Relaxed structures from a DFT study of one Ar atom in amorphous HfO2

They can include metastable forms, forms that only their symmetry keeps from distorting, and reference structures, such as a clean host or a free molecule. Many lattices were held, and may come from another functional. Learned potentials proposed many of the starting structures, and made any amorphous part.

A cell of the film (36 Hf and 72 O atoms), relaxed in r2SCAN+rVV10:
108
Lattice="10.7295 0.3546 -0.2047 0.3523 11.1842 -0.2628 -0.1963 -0.2633 11.0769" pbc="T T T"
O 8.03 9.143 -0.288
O 10.361 8.031 -0.065
O 10.247 11.041 0.024
O 3.884 4.48 0.341
O 1.241 2.235 0.409
O 5.658 9.972 0.526
Hf 0.794 6.088 0.688
O 9.107 3.631 0.891
O 5.084 6.671 1.02
Hf 6.522 8.168 0.979
O 7.492 5.6 1.061
Hf 1.244 0.069 1.234
Hf 5.098 0.788 1.195
Hf 8.92 1.589 1.194
O 2.547 7.173 1.208
Hf 9.778 9.448 1.327
Hf 5.662 4.6 1.426
Hf 2.833 2.977 1.498
O 3.05 0.751 1.717
O 6.982 1.568 1.687
O 1.676 4.613 1.755
O 1.134 9.578 1.944
O 4.827 2.733 1.988
O 10.276 6.028 2.134
O 8.181 8.34 2.124
O 9.112 11.079 2.396
O 0.081 1.153 2.468
Hf 8.748 4.68 2.668
O 5.638 8.442 2.75
Hf 4.007 7.165 2.797
O 6.814 4.057 3.105
O 4.627 5.226 3.111
O 5.412 0.275 3.23
O 8.738 2.554 3.204
O 10.333 8.713 3.198
O 3.399 9.129 3.412
O 2.371 3.147 3.573
Hf 6.677 1.986 3.714
Hf 1.067 4.88 3.704
O 2.12 6.714 3.883
Hf 1.499 8.84 3.902
Hf 9.859 0.99 3.972
O 7.825 6.202 4.131
Hf 8.584 8.154 4.104
Hf 5.156 9.939 4.196
O 10.047 4.661 4.285
O 1.06 10.672 4.655
O 5.318 3.043 4.799
O 4.68 6.989 4.798
Hf 5.947 5.153 4.856
O 6.979 9.215 4.881
O 8.048 1.057 5.134
Hf 3.39 3.263 5.29
O 10.004 7.153 5.267
O 10.558 2.045 5.598
O 1.956 4.723 5.58
O 5.616 0.321 5.729
O 7.862 3.796 5.711
O 9.372 9.545 5.661
Hf 3.018 6.489 5.941
O 1.819 8.293 5.917
O 3.843 10.12 5.941
Hf 8.932 5.569 5.996
Hf 7.772 10.729 6.104
O 2.905 1.596 6.182
O 4.388 4.88 6.227
Hf 1.212 0.484 6.649
O 6.949 6.067 6.571
Hf 10.7 8.395 6.785
Hf 9.047 2.628 6.857
O 10.15 4.313 7.104
Hf 4.41 0.376 7.367
O 4.131 7.531 7.372
O 1.474 6.513 7.533
O 0.911 9.96 7.492
O 8.505 0.797 7.718
O 9.687 6.765 7.747
Hf 2.919 9.145 7.87
O 6.709 11.014 7.863
O 2.515 0.322 8.248
O 5.076 2.219 8.2
Hf 5.879 6.753 8.167
O 7.171 8.377 8.238
O 0.097 1.36 8.363
Hf 0.709 4.978 8.542
O 9.749 9.27 8.527
O 4.587 10.004 8.525
O 8.022 3.326 8.573
O 2.186 3.438 8.778
Hf 10.29 11.174 8.969
Hf 6.897 1.637 9.127
O 4.52 5.472 9.15
Hf 8.823 7.638 9.414
Hf 4.215 3.528 9.546
O 7.455 6.101 9.497
O 2.633 8.311 9.611
Hf 6.223 9.692 9.581
Hf 1.733 1.589 9.66
O 10.059 5.237 10.02
O 5.368 7.784 10.009
O 1.419 10.882 10.017
O 1.763 5.701 10.098
O 8.59 1.35 10.213
Hf 8.132 4.391 10.351
O 5.965 0.478 10.493
O 6.181 3.38 10.482
Hf 3.461 6.767 10.506
O 3.554 1.804 10.6

A cell of the film (36 Hf and 72 O atoms), relaxed in r2SCAN+rVV10:
108
Lattice="10.7295 0.3546 -0.2047 0.3523 11.1842 -0.2628 -0.1963 -0.2633 11.0769" pbc="T T T"
O 8.021 9.158 -0.314
O 10.327 7.988 -0.091
O 10.231 11.03 -0.003
O 1.214 2.205 0.44
O 3.905 4.491 0.411
O 5.639 9.951 0.496
Hf 0.792 6.072 0.69
O 9.137 3.611 0.891
O 5.092 6.666 1.01
Hf 6.527 8.158 0.955
O 7.503 5.558 1.092
Hf 1.249 0.03 1.223
Hf 5.089 0.737 1.248
Hf 8.934 1.564 1.192
O 2.553 7.151 1.206
Hf 9.753 9.433 1.291
Hf 2.837 2.95 1.495
Hf 5.675 4.617 1.51
O 6.98 1.556 1.647
O 3.046 0.753 1.719
O 1.65 4.574 1.751
O 1.081 9.505 1.846
O 4.832 2.735 2.047
O 8.185 8.274 2.096
O 10.286 6.028 2.159
O 9.06 11.05 2.353
O 0.077 1.066 2.486
Hf 8.792 4.628 2.673
O 5.642 8.457 2.708
Hf 4.001 7.222 2.776
O 6.862 3.969 3.112
O 5.43 0.207 3.244
O 8.759 2.494 3.21
O 10.308 8.754 3.191
O 3.335 9.268 3.179
O 4.839 5.406 3.286
O 2.448 3.206 3.598
Hf 6.665 1.88 3.668
Hf 1.093 4.892 3.713
O 2.132 6.719 3.828
Hf 1.502 8.837 3.82
Hf 9.812 0.903 3.984
O 7.877 6.128 4.14
Hf 8.583 8.116 4.08
O 10.097 4.613 4.295
Hf 5.044 9.748 4.28
O 1.077 10.655 4.575
O 4.422 7.637 4.814
O 5.384 2.956 4.887
Hf 6.194 4.931 4.943
O 6.981 9.121 4.884
O 7.951 0.956 5.099
O 10.03 7.141 5.243
Hf 3.437 3.353 5.312
O 10.539 1.938 5.609
O 1.995 4.797 5.605
O 9.359 9.539 5.639
O 7.91 3.779 5.729
O 5.492 0.1 5.777
O 1.737 8.301 5.848
Hf 3.023 6.619 5.928
Hf 9.027 5.557 6.009
O 3.528 10.277 5.971
O 4.484 5.058 6.083
Hf 7.72 10.659 6.111
O 2.91 1.727 6.249
Hf 1.315 0.414 6.576
O 7.025 6.037 6.591
Hf 10.694 8.422 6.752
Hf 9.12 2.594 6.921
O 10.219 4.298 7.112
Hf 4.366 0.43 7.403
O 4.115 7.578 7.421
O 0.903 9.975 7.488
O 1.516 6.606 7.565
O 8.489 0.778 7.702
O 9.719 6.759 7.737
O 6.691 11.051 7.883
Hf 2.872 9.168 7.954
O 5.061 2.254 8.209
Hf 5.874 6.745 8.153
O 7.155 8.388 8.203
O 2.491 0.362 8.298
O 0.052 1.389 8.394
Hf 0.75 5.02 8.539
O 9.734 9.277 8.5
O 4.581 10.01 8.481
O 8.034 3.328 8.585
O 2.189 3.473 8.798
Hf 10.275 11.181 8.956
Hf 6.883 1.646 9.147
O 4.515 5.466 9.136
Hf 8.813 7.653 9.382
O 7.462 6.107 9.507
Hf 4.219 3.528 9.608
Hf 6.208 9.707 9.569
Hf 1.675 1.633 9.662
O 2.646 8.366 9.712
O 10.094 5.196 10.013
O 5.378 7.775 9.982
O 1.404 10.889 10.005
O 1.78 5.716 10.109
O 8.567 1.34 10.212
Hf 8.143 4.388 10.362
O 5.9 0.488 10.492
O 6.188 3.386 10.494
Hf 3.474 6.773 10.512
O 3.504 1.843 10.621

A cell of the film with one added Ar (1 Ar, 36 Hf and 72 O atoms), relaxed in r2SCAN+rVV10:
109
Lattice="11.1185 0.2021 -0.3228 0.2036 11.0423 -0.1476 -0.3226 -0.1472 10.8164" pbc="T T T"
O 3.321 0.948 -0.098
O 10.135 9.807 -0.1
O 3.434 7.003 0.065
O 11.16 5.762 0.231
Hf 1.148 1.332 0.274
O 1.995 3.348 0.274
Hf 8.526 8.456 0.385
O 5.188 10.15 0.377
Hf 5.061 8.073 0.469
Hf 6.965 5.302 0.682
O 1.816 10.349 0.7
O 8.264 1.407 0.853
Hf 2.09 5.662 0.879
Hf 3.93 2.828 0.994
Hf 6.664 0.215 1.147
O 8.684 4.361 1.19
Hf 0.599 8.788 1.256
O 5.744 3.851 1.386
O 8.147 6.723 1.488
Hf 9.7 2.65 1.616
Hf 3.596 10.789 1.551
O 5.55 6.474 1.661
O 10.132 7.997 1.66
O 7.113 9.192 1.808
Hf 9.932 5.925 1.899
O 4.97 1.225 2.005
O 3.349 4.595 2.025
O 3.909 8.794 2.046
O -0.003 1.019 2.117
O 2.417 1.565 2.167
O 1.702 7.18 2.166
O 11.041 4.185 2.298
O 7.152 0.413 3.137
Hf 4.967 5.27 3.173
O 0.908 9.494 3.217
O 3.129 10.595 3.602
O 9.483 2.66 3.736
Hf 2.725 8.374 3.694
Hf 1.106 0.616 3.812
Hf 7.251 9.576 3.819
O 9.634 5.783 3.9
Hf 5.401 1.329 4.014
O 4.807 3.334 4
O 4.026 6.832 3.995
O 6.84 5.299 4.078
O 10.246 0.232 4.249
O 8.984 8.424 4.195
Hf 10.92 4.067 4.327
Hf 10.749 9.346 4.614
O 5.559 10.481 4.613
O 1.724 4.896 4.668
O 1.259 2.382 4.806
O 6.892 2.058 5.008
O 1.064 7.658 5.035
O 6.544 8.009 5.005
Hf 8.164 6.649 5.088
Hf 8.852 1.405 5.235
Hf 3.048 3.473 5.331
O 3.824 1.547 5.403
O 3.708 8.731 5.517
O 8.096 10.579 5.47
O 4.537 5.057 5.64
O 1.679 10.792 5.648
Hf 6.424 3.913 5.705
Hf 3.825 10.696 5.906
Hf 4.754 7.075 6.049
O 10.813 5.052 6.064
O 8.438 3.377 6.234
Hf 1.265 6.084 6.28
O 10.666 9.755 6.532
O 6.984 5.671 6.583
O 10.234 1.605 6.749
O 8.515 7.68 6.901
Hf 7.192 9.44 6.935
O 2.415 3.996 7.115
O 2.924 6.913 7.157
O 5.525 3.037 7.271
O 5.516 10.515 7.412
O 5.977 7.831 7.56
Hf 0.771 0.049 7.734
O 2.896 0.128 7.897
Hf 9.427 3.129 7.947
O 0.272 7 7.918
O 8.55 10.046 8.204
O 8.921 5.086 8.404
Hf 7.442 6.517 8.412
Hf 10.414 9.005 8.433
O 1.415 9.3 8.505
Ar 4.523 5.576 8.669
O 7.914 1.987 8.771
O 0.01 3.809 8.853
O 10.77 11.057 8.949
O 1.192 1.598 9.013
Hf 2.016 3.419 8.999
Hf 2.284 7.578 9.026
Hf 5.966 2.773 9.11
Hf 10.669 5.914 9.065
Hf 4.417 10.7 9.198
O 9.066 7.438 9.435
O 3.966 8.693 9.375
O 1.714 5.442 9.543
O 6.742 4.569 9.59
O 3.974 3.163 9.822
Hf 8.717 0.398 9.89
O 5.614 1.03 10.087
O 6.512 7.178 10.261
O 0.543 7.676 10.28
O 10.039 2.169 10.437
O 7.418 10.037 10.371

A cell of the film with one added Ar (1 Ar, 36 Hf and 72 O atoms), relaxed in r2SCAN+rVV10:
109
Lattice="11.1185 0.2021 -0.3228 0.2036 11.0423 -0.1476 -0.3226 -0.1472 10.8164" pbc="T T T"
O 10.06 9.792 -0.14
O 3.517 7.064 0.008
Hf 1.098 1.373 0.183
O 1.968 3.369 0.196
Hf 8.474 8.473 0.345
O 5.103 10.282 0.328
Hf 5.108 8.194 0.421
Hf 6.86 5.35 0.562
O 0.119 5.475 0.583
O 8.193 1.418 0.736
O 1.798 10.374 0.65
Hf 2.182 5.695 0.778
O 8.646 4.401 0.902
Hf 3.921 2.897 0.993
Hf 6.59 0.282 1.091
Hf 0.552 8.802 1.187
O 8.088 6.716 1.404
Hf 9.553 2.682 1.526
O 10.987 1.263 1.617
O 5.817 3.913 1.552
O 5.528 6.537 1.621
O 10.119 7.947 1.583
Hf 3.535 10.872 1.556
O 7.023 9.205 1.745
Hf 9.86 5.896 1.814
O 4.909 1.309 2.043
O 3.387 4.63 1.982
O 3.953 8.869 2.04
O 1.749 7.197 2.085
O 2.289 1.606 2.152
O 10.8 4.124 2.4
O 7.114 0.44 3.089
Hf 5.049 5.292 3.126
O 0.901 9.455 3.15
O 8.979 2.568 3.499
Hf 2.732 8.355 3.597
O 3.038 10.646 3.58
Hf 0.951 0.667 3.711
O 9.48 5.824 3.806
Hf 7.199 9.616 3.767
Hf 5.465 1.398 4.031
O 6.885 5.497 4.032
O 3.981 6.761 4.008
O 10.112 0.129 4.068
O 9.001 8.517 4.108
O 5.109 3.455 4.232
Ar 2.066 4.546 4.206
Hf 10.333 3.924 4.403
O 5.489 10.524 4.528
Hf 10.823 9.313 4.555
O 0.541 2.245 4.813
O 1.121 7.539 5.001
Hf 8.227 6.82 5.072
O 6.546 8.105 5.052
Hf 8.863 1.258 5.196
O 6.944 1.935 5.202
O 3.793 1.601 5.309
O 3.629 8.758 5.444
Hf 6.864 3.987 5.47
O 8.023 10.535 5.455
O 1.522 10.756 5.551
O 10.9 5.187 5.808
Hf 3.68 10.719 5.761
O 8.863 3.398 5.944
O 4.813 5.213 5.906
Hf 4.714 7.169 6.081
Hf 3.948 3.385 6.268
Hf 1.287 6.114 6.446
O 7.438 5.601 6.53
O 10.618 9.7 6.47
O 10.073 1.422 6.842
O 8.591 7.788 6.926
Hf 7.13 9.436 6.924
O 5.853 3.286 7.05
O 2.329 4.3 7.023
O 3.057 6.921 7.298
O 5.474 10.53 7.385
O 6.01 7.712 7.552
O 2.974 10.98 7.636
Hf 0.688 -0.001 7.704
O 0.256 6.958 7.913
O 3.82 2.385 8.046
Hf 9.525 3.014 8.097
O 8.504 10.067 8.164
Hf 7.47 6.439 8.393
Hf 10.32 8.962 8.374
O 1.303 9.252 8.487
O 8.931 4.939 8.567
O 7.761 2.044 8.721
O 0.102 3.857 8.651
O 1.137 1.608 8.925
Hf 2.151 3.398 8.939
O 10.718 11.019 8.945
Hf 5.704 2.873 8.983
Hf 10.693 5.858 9.111
Hf 2.319 7.631 9.06
Hf 4.339 10.836 9.111
O 6.43 4.765 9.396
O 9.057 7.372 9.431
O 3.951 8.818 9.351
O 1.753 5.468 9.5
Hf 8.624 0.422 9.788
O 5.489 1.205 10.118
O 4.017 3.673 10.09
O 9.963 2.242 10.181
O 6.489 7.263 10.213
O 0.521 7.623 10.274
O 7.324 10.075 10.317
O 2.933 0.937 10.68

A cell of the film with one added Ar (1 Ar, 36 Hf and 72 O atoms), relaxed in r2SCAN+rVV10:
109
Lattice="11.1185 0.2021 -0.3228 0.2036 11.0423 -0.1476 -0.3226 -0.1472 10.8164" pbc="T T T"
O 3.301 0.904 -0.102
O 10.123 9.841 -0.006
O 3.496 6.93 0.055
Hf 1.158 1.272 0.263
O 2.005 3.327 0.251
Hf 8.534 8.49 0.416
O 5.198 10.153 0.417
Hf 6.966 5.384 0.488
Hf 5.065 8.069 0.507
O 5.842 3.673 0.55
O 0.11 5.565 0.563
O 1.843 10.305 0.728
Hf 3.966 2.756 0.802
O 8.768 4.418 0.843
O 8.311 1.364 0.866
Hf 2.156 5.6 0.89
Hf 6.669 0.229 1.158
Hf 0.612 8.758 1.268
Hf 9.742 2.675 1.528
O 8.124 6.723 1.48
O 5.556 6.34 1.647
Hf 3.607 10.783 1.593
O 10.148 7.963 1.67
Hf 9.907 5.918 1.832
O 7.135 9.213 1.833
O 3.544 4.511 1.933
O 4.978 1.271 2.02
O -0.016 1.02 2.092
O 3.936 8.776 2.09
O 2.394 1.52 2.159
O 1.766 7.154 2.167
O 11.03 4.186 2.254
Ar 7.255 3.253 2.747
O 7.155 0.428 3.173
O 0.898 9.467 3.236
Hf 4.912 5.359 3.296
O 3.103 10.578 3.632
Hf 2.711 8.401 3.746
Hf 1.075 0.619 3.818
O 9.619 2.605 3.772
O 9.532 5.695 3.817
Hf 7.26 9.582 3.847
Hf 5.419 1.336 4.059
O 4.852 3.375 4.053
O 4.028 6.89 4.074
O 6.749 5.455 4.164
O 8.993 8.386 4.191
O 10.241 0.187 4.272
Hf 10.942 4.103 4.281
O 1.765 4.905 4.622
Hf 10.749 9.305 4.626
O 5.536 10.475 4.592
O 1.278 2.393 4.792
Hf 8.176 6.644 5.11
O 1.121 7.652 5.091
O 6.572 8.075 5.102
O 6.851 1.98 5.21
Hf 8.866 1.404 5.257
Hf 3.046 3.462 5.334
O 3.829 1.549 5.411
O 8.116 10.554 5.478
O 3.689 8.719 5.612
O 4.496 5.071 5.663
O 1.68 10.822 5.665
Hf 6.373 3.911 5.812
Hf 3.825 10.691 5.928
O 10.8 5.176 5.967
Hf 4.787 7.064 6.148
O 8.44 3.45 6.219
Hf 1.341 6.043 6.318
O 10.678 9.735 6.538
O 6.916 5.726 6.606
O 10.154 1.572 6.818
O 8.54 7.693 6.917
Hf 7.204 9.44 6.944
O 2.318 4.056 7.065
O 5.483 3.11 7.346
O 3.076 6.767 7.324
O 5.524 10.513 7.41
O 5.96 7.86 7.648
Hf 0.78 0.021 7.752
O 2.904 0.11 7.921
O 0.325 6.968 7.933
Hf 9.337 3.153 7.972
O 8.579 10.056 8.207
Hf 7.411 6.563 8.424
Hf 10.432 8.982 8.422
O 8.878 5.102 8.468
O 1.445 9.264 8.477
O -0.058 3.833 8.792
O 7.849 2.068 8.88
Hf 1.934 3.431 8.939
O 1.162 1.586 9.004
O 10.807 11 9.001
Hf 10.654 5.923 9.092
Hf 2.315 7.545 9.067
Hf 5.873 2.894 9.247
Hf 4.444 10.69 9.205
O 6.476 4.881 9.327
O 3.969 8.693 9.446
O 9.078 7.457 9.469
O 3.823 3.059 9.578
O 1.707 5.425 9.571
Hf 8.722 0.392 9.888
O 5.562 1.05 10.13
O 6.51 7.257 10.303
O 0.544 7.692 10.281
O 10.061 2.154 10.406
O 7.4 10.052 10.358

A cell of the film with one added Ar (1 Ar, 36 Hf and 72 O atoms), relaxed in r2SCAN+rVV10:
109
Lattice="11.1185 0.2021 -0.3228 0.2036 11.0423 -0.1476 -0.3226 -0.1472 10.8164" pbc="T T T"
O 10.354 9.759 -0.352
O 7.968 10.312 -0.31
O 3.442 0.973 -0.097
O 3.595 6.788 -0.054
O 2.01 3.309 0.267
O 11.152 5.619 0.31
Hf 1.254 1.35 0.394
Hf 8.641 8.531 0.416
O 5.317 10.17 0.375
Hf 5.058 8.071 0.455
Hf 7.012 5.431 0.743
O 1.919 10.382 0.715
O 8.186 1.634 0.757
Hf 2.096 5.675 0.83
Hf 4.015 2.877 0.987
O 8.744 4.45 1.112
Hf 6.769 0.298 1.19
Hf 0.704 8.789 1.17
O 5.814 3.916 1.388
Hf 9.742 2.703 1.529
O 8.238 6.805 1.557
Hf 3.708 10.794 1.591
O 5.592 6.546 1.716
O 10.236 8.079 1.698
O 7.203 9.274 1.832
O 3.331 4.569 2.043
Hf 9.996 5.938 1.992
O 3.902 8.773 1.998
O 5.06 1.239 2.067
O 0.055 1.062 2.186
O 2.508 1.551 2.197
O 1.781 7.111 2.207
O 10.96 4.136 2.436
Hf 4.937 5.286 3.136
O 7.288 0.448 3.239
O 0.979 9.413 3.19
O 9.22 2.594 3.521
O 3.151 10.506 3.615
Hf 2.732 8.302 3.706
Hf 1.14 0.553 3.827
Hf 7.221 9.433 3.832
O 4.915 3.338 3.978
O 9.703 5.77 4
O 4.071 6.828 4.034
O 10.47 11.086 3.967
Hf 5.488 1.358 4.094
O 6.751 5.447 4.071
O 8.913 8.247 4.177
Hf 10.72 9.116 4.438
Hf 10.63 3.877 4.468
O 5.567 10.465 4.604
O 1.153 2.364 4.73
O 1.546 4.868 4.689
Hf 8.744 1.141 4.841
O 1.105 7.553 5.074
O 6.502 8.013 5.126
O 3.771 1.525 5.243
Hf 2.897 3.472 5.191
Hf 8.147 6.483 5.21
O 6.921 2.082 5.269
O 8.102 10.423 5.416
O 4.376 4.979 5.592
O 3.675 8.678 5.566
Hf 6.325 4.02 5.652
O 1.696 10.912 5.685
O 8.372 4.353 5.846
Hf 3.789 10.621 5.864
O 9.966 2.155 6.071
Hf 4.733 6.969 6.121
O 10.808 4.847 6.265
O 10.706 9.594 6.346
Hf 1.239 5.928 6.378
O 6.545 5.857 6.668
Hf 6.99 9.423 6.864
O 2.288 3.961 7.04
O 8.465 7.678 6.969
O 2.966 6.73 7.292
O 5.813 3.317 7.413
O 5.457 10.627 7.361
Hf 9.37 3.494 7.49
Hf 1.015 10.84 7.635
O 5.822 7.936 7.715
Ar 3.781 1.865 7.835
O 3.019 10.526 7.797
O 0.187 6.928 7.975
Hf 10.112 8.96 8.217
O 8.277 9.993 8.2
O 8.817 5.224 8.37
O 10.194 0.093 8.515
Hf 7.293 6.618 8.481
O 8.046 2.285 8.674
O 1.094 9.167 8.771
O 1.224 1.433 9.005
Hf 1.908 3.369 8.986
O -0.151 3.685 8.96
Hf 2.245 7.491 9.075
Hf 6.072 2.954 9.24
Hf 10.605 5.874 9.159
Hf 4.451 10.662 9.237
O 1.647 5.339 9.463
O 9.066 7.428 9.498
O 3.834 8.711 9.517
O 6.556 4.888 9.606
Hf 8.682 0.572 9.715
O 3.995 3.389 9.914
O 5.71 1.082 10.029
O 6.562 7.361 10.353
O 10.132 1.907 10.475
O 0.745 7.325 10.526

A cell of the film with one added Ar (1 Ar, 36 Hf and 72 O atoms), relaxed in r2SCAN+rVV10:
109
Lattice="11.1185 0.2021 -0.3228 0.2036 11.0423 -0.1476 -0.3226 -0.1472 10.8164" pbc="T T T"
O 10.435 9.694 -0.393
O 8.074 10.337 -0.258
O 3.531 0.974 -0.01
O 3.662 6.764 -0.048
O 2.055 3.339 0.305
O 11.178 5.618 0.323
Hf 8.684 8.517 0.411
O 5.385 10.171 0.391
Hf 1.269 1.356 0.471
Hf 5.095 8.077 0.465
O 8.161 1.673 0.748
Hf 7.004 5.396 0.674
O 1.946 10.388 0.768
Hf 2.122 5.671 0.861
Hf 4.023 2.847 1.029
O 8.745 4.452 1.06
Hf 6.811 0.29 1.217
Hf 0.756 8.764 1.186
O 5.792 3.91 1.329
Hf 9.73 2.709 1.505
O 8.233 6.786 1.515
Hf 3.759 10.789 1.601
O 5.634 6.535 1.708
O 10.262 8.056 1.677
O 7.256 9.263 1.85
Hf 9.982 5.941 1.974
O 3.929 8.775 1.996
O 5.109 1.245 2.107
O 3.365 4.578 2.069
O 0.034 1.046 2.212
O 2.561 1.557 2.22
O 1.835 7.119 2.233
O 10.97 4.152 2.389
Hf 4.954 5.316 3.157
O 1.004 9.399 3.197
O 7.304 0.441 3.255
O 9.223 2.62 3.485
O 3.22 10.539 3.633
Hf 2.771 8.342 3.749
Hf 1.163 0.527 3.809
Hf 7.285 9.42 3.849
O 4.9 3.326 3.993
O 9.691 5.738 3.984
O 4.152 6.914 4.018
O 10.512 11.098 4.014
Hf 5.485 1.349 4.138
O 6.77 5.415 4.089
O 8.988 8.25 4.199
Hf 10.679 3.883 4.401
O 1.218 2.392 4.513
Hf 10.796 9.136 4.509
O 1.594 4.848 4.731
O 5.626 10.467 4.668
Hf 8.737 1.146 4.787
O 1.169 7.546 5.102
O 6.555 8.001 5.13
O 6.938 2.11 5.25
Hf 8.165 6.47 5.216
Hf 3.006 3.511 5.259
O 3.802 1.557 5.399
O 8.158 10.424 5.43
O 4.403 5.051 5.487
O 3.721 8.716 5.619
Hf 6.299 4.02 5.684
O 1.703 10.704 5.679
O 8.317 4.419 5.931
Hf 3.835 10.673 5.921
O 9.849 2.247 5.99
Hf 4.756 7.015 6.13
O 10.845 4.819 6.238
Hf 1.298 5.909 6.417
O 10.746 9.539 6.425
O 6.484 5.83 6.724
Ar 1.184 2.041 6.931
Hf 7.008 9.44 6.867
O 8.48 7.639 6.981
O 2.498 4.142 7.121
O 5.446 3.135 7.274
O 3.022 6.776 7.308
O 5.492 10.652 7.386
Hf 9.362 3.524 7.487
O 5.853 7.964 7.712
Hf 1.047 10.748 7.723
O 3.098 10.951 7.828
O 0.237 6.9 8.015
O 8.285 9.956 8.231
Hf 10.114 8.931 8.278
O 8.83 5.21 8.44
O 10.184 0.103 8.485
Hf 7.297 6.609 8.478
O 7.992 2.302 8.575
O 1.201 9.14 8.811
O -0.12 3.657 8.942
Hf 1.978 3.315 9.037
Hf 5.939 2.909 9.084
Hf 2.317 7.446 9.109
Hf 10.649 5.837 9.177
O 1.235 1.323 9.294
Hf 4.498 10.724 9.254
O 6.47 4.836 9.524
O 1.699 5.285 9.504
O 9.093 7.403 9.506
O 3.854 8.754 9.512
Hf 8.654 0.635 9.675
O 3.962 3.173 9.792
O 5.789 1.051 9.958
O 6.579 7.342 10.332
O 10.113 1.887 10.481
O 0.815 7.29 10.551

A cell of the film (36 Hf and 72 O atoms), relaxed in r2SCAN+rVV10:
108
Lattice="11.1185 0.2021 -0.3228 0.2036 11.0423 -0.1476 -0.3226 -0.1472 10.8164" pbc="T T T"
O 3.314 0.96 -0.097
O 10.131 9.821 -0.084
O 3.494 6.944 0.029
O 11.174 5.757 0.223
Hf 1.148 1.334 0.273
O 1.993 3.349 0.271
Hf 8.522 8.478 0.378
O 5.192 10.168 0.384
Hf 5.07 8.086 0.463
Hf 6.926 5.328 0.618
O 1.813 10.352 0.713
O 8.276 1.396 0.859
Hf 2.107 5.648 0.872
Hf 3.939 2.824 0.969
Hf 6.661 0.236 1.15
O 8.665 4.358 1.075
O 5.758 3.843 1.324
Hf 0.601 8.784 1.266
O 8.128 6.722 1.449
Hf 9.691 2.66 1.606
O 10.13 7.98 1.645
Hf 3.594 10.789 1.559
O 5.56 6.472 1.661
O 7.128 9.207 1.81
Hf 9.902 5.918 1.856
O 4.967 1.232 2.015
O 3.367 4.58 2.021
O 3.905 8.786 2.035
O -0.009 1.033 2.116
O 2.416 1.559 2.177
O 1.727 7.175 2.157
O 11.023 4.189 2.273
O 7.155 0.416 3.142
Hf 4.981 5.267 3.171
O 0.913 9.469 3.231
O 3.127 10.569 3.611
O 9.489 2.668 3.737
Hf 2.743 8.353 3.706
Hf 1.103 0.61 3.815
Hf 7.271 9.576 3.826
O 9.607 5.77 3.853
Hf 5.411 1.321 4.021
O 4.824 3.324 3.992
O 4.058 6.827 4.003
O 6.844 5.294 4.086
O 9.012 8.421 4.208
O 10.251 0.217 4.261
Hf 10.93 4.095 4.299
Hf 10.785 9.327 4.636
O 5.559 10.462 4.605
O 1.741 4.888 4.66
O 1.247 2.381 4.801
O 6.905 2.057 5.014
O 6.573 8.016 5.029
Hf 8.183 6.645 5.096
O 1.123 7.64 5.087
Hf 8.865 1.405 5.24
Hf 3.058 3.452 5.322
O 3.815 1.524 5.387
O 8.092 10.581 5.482
O 4.537 5.031 5.635
O 3.703 8.69 5.567
Hf 6.423 3.911 5.703
O 1.68 10.779 5.655
Hf 3.83 10.669 5.906
O 10.804 5.128 6.015
Hf 4.779 7.03 6.088
O 8.436 3.388 6.263
Hf 1.328 6.04 6.321
O 10.674 9.749 6.546
O 6.956 5.681 6.583
O 10.21 1.585 6.78
O 8.519 7.665 6.907
Hf 7.205 9.423 6.939
O 2.387 4.005 7.091
O 5.471 3.008 7.232
O 3.071 6.751 7.297
O 5.526 10.495 7.416
O 5.961 7.808 7.597
Hf 0.784 0.045 7.747
O 2.911 0.14 7.896
O 0.317 6.992 7.926
Hf 9.405 3.118 7.983
O 8.566 10.049 8.202
Hf 7.404 6.515 8.428
Hf 10.438 9.007 8.445
O 8.869 5.052 8.504
O 1.439 9.289 8.498
O 7.864 2.041 8.831
O -0.002 3.833 8.8
O 1.191 1.61 9.011
Hf 2.007 3.443 8.984
Hf 2.317 7.552 9.046
O 10.787 11.049 8.967
Hf 5.888 2.841 9.08
Hf 10.653 5.919 9.067
Hf 4.43 10.714 9.198
O 9.067 7.444 9.434
O 3.966 8.711 9.399
O 6.457 4.756 9.459
O 1.703 5.439 9.549
O 3.944 3.246 9.789
Hf 8.714 0.406 9.886
O 5.57 1.095 10.101
O 6.507 7.241 10.262
O 0.558 7.68 10.292
O 10.037 2.172 10.419
O 7.402 10.065 10.355
